Relaxed structures from a DFT study of HBr adsorbed on AlN(0001), with NH2 on three in four of the top Al atoms and NH3 on the rest

They can include metastable forms and reference structures, such as a clean host or a free molecule. Learned potentials proposed many of the starting structures, and made any amorphous part.

A slab (Al48BrH37N60), relaxed in r2SCAN+rVV10 with the first 57 atoms held:
146
Lattice="10.7517 0 0 -5.3759 9.3113 0 0 0 29" pbc="T T F"
H 1.787 0.009 5
H -0.886 1.552 5
H 1.786 3.095 5
H 7.163 3.113 5
H 4.49 4.656 5
H 1.787 6.216 5
H 7.163 6.199 5
H -0.885 7.759 5
H 1.787 9.303 5
N 7.169 0.002 6.022
N 4.48 1.552 6.023
N 9.854 1.552 6.022
N 1.793 3.106 6.022
N 7.169 3.103 6.022
N -0.896 4.656 6.023
N 4.478 4.656 6.022
N -3.583 6.209 6.023
N 1.793 6.206 6.022
N -0.897 7.76 6.023
N 4.48 7.759 6.023
N -3.583 9.31 6.023
Al 3.621 0.063 6.587
Al 0.896 1.552 6.617
Al 6.199 1.552 6.587
Al 3.62 3.041 6.587
Al -1.755 3.167 6.587
Al 0.823 4.656 6.587
Al 6.272 4.656 6.617
Al -1.755 6.144 6.587
Al 3.62 6.271 6.587
Al 0.896 7.76 6.617
Al 6.199 7.759 6.587
Al 3.621 9.248 6.587
N 3.584 0 8.482
N 8.96 0 8.482
N 0.896 1.552 8.482
N 6.272 1.552 8.482
N -1.792 3.104 8.482
N 3.584 3.104 8.482
N 0.896 4.656 8.482
N 6.272 4.656 8.482
N -1.792 6.207 8.482
N 3.584 6.207 8.482
N -4.48 7.759 8.482
N 0.896 7.759 8.482
Al 1.792 0 9.07
Al 7.168 0 9.07
Al -0.896 1.552 9.07
Al 4.48 1.552 9.07
Al 1.792 3.104 9.07
Al 7.168 3.104 9.07
Al -0.896 4.656 9.07
Al 4.48 4.656 9.07
Al -3.584 6.207 9.07
Al 1.792 6.207 9.07
Al -0.896 7.759 9.07
Al 4.48 7.759 9.07
N 1.791 0.006 10.947
N -0.889 1.555 10.948
N 7.166 6.2 10.949
N -0.892 7.759 10.944
N 4.478 1.554 10.957
N 1.791 3.103 10.954
N 7.162 3.108 10.95
N -0.895 4.656 10.956
N 4.484 4.654 10.954
N 1.792 6.208 10.951
N 4.483 7.756 10.953
N 1.791 9.308 10.953
Al 8.968 0.003 11.549
Al 0.899 1.555 11.582
Al 6.271 1.556 11.558
Al 3.58 3.108 11.578
Al 8.954 3.102 11.561
Al 0.899 4.655 11.57
Al 6.27 4.655 11.592
Al -1.794 6.213 11.562
Al 3.585 6.202 11.567
Al -4.469 7.759 11.554
Al 0.892 7.753 11.568
Al -1.793 9.306 11.563
N 8.972 0.001 13.429
N 6.274 1.545 13.446
N 8.948 3.102 13.437
N -1.79 6.219 13.439
N -4.465 7.761 13.428
N 0.899 7.758 13.446
N -1.791 9.302 13.439
N 0.898 1.558 13.461
N 3.579 3.103 13.464
N 0.892 4.664 13.457
N 6.268 4.653 13.475
N 3.588 6.208 13.452
Al 7.175 -0.001 13.984
Al 4.482 1.54 14.009
Al -0.91 4.658 13.988
Al 4.5 7.759 13.979
Al 1.795 0.005 14.066
Al -0.894 1.563 14.067
Al 1.78 3.109 14.099
Al 7.166 3.098 14.103
Al 4.478 4.651 14.104
Al -3.58 6.208 14.07
Al 1.796 6.213 14.071
Al -0.885 7.764 14.086
N 1.849 0.117 15.913
N 9.85 1.51 15.925
N 4.354 1.558 15.92
N 1.622 3.202 15.936
N 7.173 3.164 15.948
N 4.486 4.606 15.945
N -1.016 4.678 15.923
N 7.084 6.257 15.926
N 1.909 6.355 15.916
N -0.844 7.707 15.932
N 4.664 7.785 15.918
N 2.035 9.192 15.88
H 8.322 0.266 16.143
H 3.431 1.119 16.136
H 5.55 7.265 16.14
H 2.078 8.161 16.057
H 4.346 2.533 16.224
H -1.907 4.221 16.199
H -1.001 5.658 16.247
H 4.74 8.759 16.243
H 1.067 0.601 16.334
H -0.085 2.027 16.251
H 6.289 3.57 16.255
H -0.234 4.151 16.318
H 7.076 5.329 16.339
H 2.668 5.828 16.332
H 9.085 1.985 16.39
H 1.752 4.112 16.356
H -2.878 6.713 16.37
H 3.892 7.338 16.405
H -1.553 8.243 16.419
H 3.715 4.262 16.497
H 5.071 5.188 16.527
H 1.114 6.321 16.539
H -0.01 7.94 16.456
H -3.447 8.575 16.45
H 6.774 0.233 16.637
H 5.014 1.108 16.584
H 7.258 2.357 16.558
H 1.982 2.505 16.572
Br 5.961 0.659 18.55

A slab (Al48BrH37N60), relaxed in r2SCAN+rVV10 with the first 57 atoms held:
146
Lattice="10.7517 0 0 -5.3759 9.3113 0 0 0 29" pbc="T T F"
H 1.787 0.009 5
H -0.886 1.552 5
H 1.786 3.095 5
H 7.163 3.113 5
H 4.49 4.656 5
H 1.787 6.216 5
H 7.163 6.199 5
H -0.885 7.759 5
H 1.787 9.303 5
N 7.169 0.002 6.022
N 4.48 1.552 6.023
N 9.854 1.552 6.022
N 1.793 3.106 6.022
N 7.169 3.103 6.022
N -0.896 4.656 6.023
N 4.478 4.656 6.022
N -3.583 6.209 6.023
N 1.793 6.206 6.022
N -0.897 7.76 6.023
N 4.48 7.759 6.023
N -3.583 9.31 6.023
Al 3.621 0.063 6.587
Al 0.896 1.552 6.617
Al 6.199 1.552 6.587
Al 3.62 3.041 6.587
Al -1.755 3.167 6.587
Al 0.823 4.656 6.587
Al 6.272 4.656 6.617
Al -1.755 6.144 6.587
Al 3.62 6.271 6.587
Al 0.896 7.76 6.617
Al 6.199 7.759 6.587
Al 3.621 9.248 6.587
N 3.584 0 8.482
N 8.96 0 8.482
N 0.896 1.552 8.482
N 6.272 1.552 8.482
N -1.792 3.104 8.482
N 3.584 3.104 8.482
N 0.896 4.656 8.482
N 6.272 4.656 8.482
N -1.792 6.207 8.482
N 3.584 6.207 8.482
N -4.48 7.759 8.482
N 0.896 7.759 8.482
Al 1.792 0 9.07
Al 7.168 0 9.07
Al -0.896 1.552 9.07
Al 4.48 1.552 9.07
Al 1.792 3.104 9.07
Al 7.168 3.104 9.07
Al -0.896 4.656 9.07
Al 4.48 4.656 9.07
Al -3.584 6.207 9.07
Al 1.792 6.207 9.07
Al -0.896 7.759 9.07
Al 4.48 7.759 9.07
N 1.791 0.007 10.945
N 7.162 6.203 10.946
N -0.889 7.757 10.945
N -0.893 1.549 10.951
N 4.481 1.554 10.958
N 1.787 3.103 10.951
N 7.168 3.109 10.951
N -0.895 4.654 10.957
N 4.483 4.652 10.951
N 1.794 6.213 10.951
N 4.478 7.758 10.958
N 1.788 9.31 10.951
Al 8.953 0.003 11.566
Al 0.895 1.553 11.581
Al 6.278 1.556 11.567
Al 3.576 3.107 11.566
Al 8.96 3.097 11.566
Al 0.903 4.662 11.566
Al 6.271 4.654 11.583
Al -1.798 6.212 11.552
Al 3.585 6.199 11.568
Al -4.473 7.762 11.553
Al 0.898 7.759 11.582
Al -1.792 9.304 11.553
N -1.804 6.213 13.426
N -4.469 7.769 13.429
N -1.789 9.299 13.427
N 0.895 1.553 13.459
N 6.276 1.564 13.451
N -1.783 3.096 13.45
N 3.565 3.099 13.452
N 0.902 4.675 13.451
N 6.27 4.654 13.462
N 3.598 6.192 13.454
N 0.898 7.758 13.461
N 3.572 9.307 13.45
Al 4.475 1.544 13.969
Al -0.9 4.665 13.968
Al 4.49 7.758 13.971
Al 1.802 0.005 14.064
Al 7.155 0.004 14.089
Al 9.857 1.537 14.087
Al 1.767 3.109 14.077
Al 7.179 3.113 14.09
Al 4.486 4.631 14.088
Al 1.81 6.225 14.087
Al 7.16 6.214 14.064
Al -0.897 7.75 14.063
N 1.883 0.108 15.925
N 7.007 0.057 15.932
N 9.894 1.384 15.929
N 4.43 1.467 15.9
N 1.585 3.165 15.925
N 7.303 3.216 15.933
N 4.545 4.446 15.931
N -0.934 4.755 15.896
N 7.043 6.23 15.925
N 1.952 6.358 15.929
N -0.848 7.638 15.923
N 4.588 7.756 15.902
H 1.037 0.575 16.247
H 5.221 0.885 16.207
H 3.528 1.021 16.176
H -1.827 4.361 16.217
H 7.081 5.261 16.238
H -0.869 5.76 16.169
H 5.422 7.193 16.176
H -0.019 8.138 16.239
H 4.702 8.732 16.207
H 4.525 2.417 16.269
H -0.156 4.206 16.27
H 3.719 7.368 16.276
H 7.189 0.921 16.421
H 9.065 1.106 16.431
H 7.975 2.644 16.423
H 1.836 4.044 16.358
H 3.703 4.208 16.433
H 2.615 5.761 16.402
H -2.928 6.668 16.399
H -1.61 8.102 16.403
H -3.509 8.529 16.408
H -0.342 2.076 16.458
H 1.957 2.404 16.48
H 6.453 3.306 16.473
H 5.086 5.093 16.491
H 1.135 6.469 16.514
H 1.977 8.579 16.464
Br 0.663 3.349 19.022
H 0.349 3.54 20.396
